Relaxed point defects in Mg2TiO4 (P4122)

Each is one defect in a periodic cell, named by the atoms that it adds and removes. Nearby atoms may have rearranged, and its site needn't be the most stable one. Unless it was free, the lattice is the bulk crystal's, which may come from another functional.

One O vacancy (Mg32O63Ti16, charge +2), loosely relaxed in r2SCAN:
111
Lattice="5.9779 5.9779 -8.3959 5.9779 -5.9779 -8.3959 -5.9779 5.9779 -8.3959" pbc="T T T"
Mg 4.506 5.972 -23.097
Ti 2.998 4.507 -20.984
Mg 5.987 4.525 -20.964
O 4.416 5.798 -21.04
O 7.532 3.094 -20.85
Mg 3.609 7.473 -20.502
O 2.896 4.417 -19.034
O 6.128 1.574 -18.87
Ti 7.408 2.975 -18.892
O 6.174 4.44 -18.894
O 2.871 1.556 -18.77
O 8.862 1.55 -18.738
O 2.866 7.521 -18.731
Mg 4.488 4.498 -17.858
O 1.538 2.885 -16.943
O 7.531 2.878 -16.913
O 1.558 8.872 -16.917
O 4.389 0.143 -16.794
O 1.55 0.15 -16.829
O 7.536 0.155 -16.801
Ti 2.973 1.399 -16.806
Ti 8.951 1.421 -16.766
Mg 5.952 1.476 -16.82
O 1.58 6.137 -16.802
O 4.468 6.16 -16.776
Ti 3.013 7.395 -16.795
Mg 0.006 7.454 -16.786
O 10.388 0.169 -16.747
O 4.402 2.902 -16.672
Mg 1.494 4.469 -15.775
O 5.761 1.546 -14.769
O 9.073 1.546 -14.761
O 3.061 1.567 -14.839
O 3.098 7.532 -14.826
Mg 4.461 -0.008 -14.711
O -0.147 1.575 -14.715
Ti -1.383 3.012 -14.712
Ti 4.545 2.974 -14.739
O -0.129 4.42 -14.661
O 5.821 4.391 -14.671
Mg -1.463 5.97 -14.665
Mg 4.52 5.987 -14.695
O -0.169 7.542 -14.725
Ti -1.4 8.99 -14.677
O -0.146 10.382 -14.684
O 3.076 4.454 -14.585
O 3.084 -1.555 -14.546
Mg 7.367 1.495 -13.751
Mg 1.495 1.505 -13.613
Mg 1.497 7.482 -13.649
O 4.417 -2.875 -12.717
O -1.532 3.108 -12.74
O 4.402 3.098 -12.745
Ti 3.01 4.593 -12.714
O -1.541 9.058 -12.732
Ti 3.003 -1.423 -12.591
Mg 5.995 -1.45 -12.59
O 4.413 -0.148 -12.62
O 7.641 -0.069 -12.556
Mg 0.005 4.452 -12.554
Mg 5.986 4.461 -12.605
Ti -2.964 4.573 -12.593
O -1.546 5.819 -12.594
O 1.569 5.809 -12.556
O 4.41 5.82 -12.624
O 7.535 -2.857 -12.473
O 1.576 -0.139 -12.508
O 7.643 2.974 -12.447
O 1.587 3.079 -12.38
Mg 4.453 1.509 -11.549
Mg -1.509 7.481 -11.531
Mg 4.466 7.486 -11.538
O 2.941 -1.607 -10.623
O -3.092 4.412 -10.632
O 2.968 4.5 -10.572
O 6.132 -4.411 -10.487
Ti 7.391 -2.992 -10.486
O 6.144 -1.552 -10.527
Mg 1.645 -0.123 -10.451
Mg 7.444 -0.006 -10.463
O 6.109 1.576 -10.458
Ti 7.387 2.991 -10.455
Ti 1.724 3.203 -10.453
O 0.211 4.347 -10.488
O 6.14 4.405 -10.545
Mg 1.473 6.031 -10.502
O 2.792 1.554 -10.388
Mg -1.492 4.437 -9.46
Mg 4.508 -1.53 -9.443
Mg 4.568 4.502 -9.384
O 1.491 2.852 -8.556
O 1.517 0.171 -8.458
Mg 5.972 -4.497 -8.397
O 4.387 0.147 -8.384
Ti 3.006 1.406 -8.329
O 4.378 2.87 -8.275
O 4.418 -3.094 -8.25
Mg 0.031 1.493 -8.194
O -1.515 2.869 -8.248
Mg 1.511 -1.5 -7.348
Mg -4.455 4.481 -7.348
Mg 1.487 4.464 -7.34
O 3.061 1.526 -6.435
Ti -1.434 3.003 -6.263
O -0.163 4.422 -6.261
O 3.103 -1.542 -6.164
O -0.157 1.57 -6.234
O 3.091 4.389 -6.175
Mg 1.504 1.498 -5.191
O 1.562 -0.191 -4.182
Mg 1.485 -0.005 -2.114
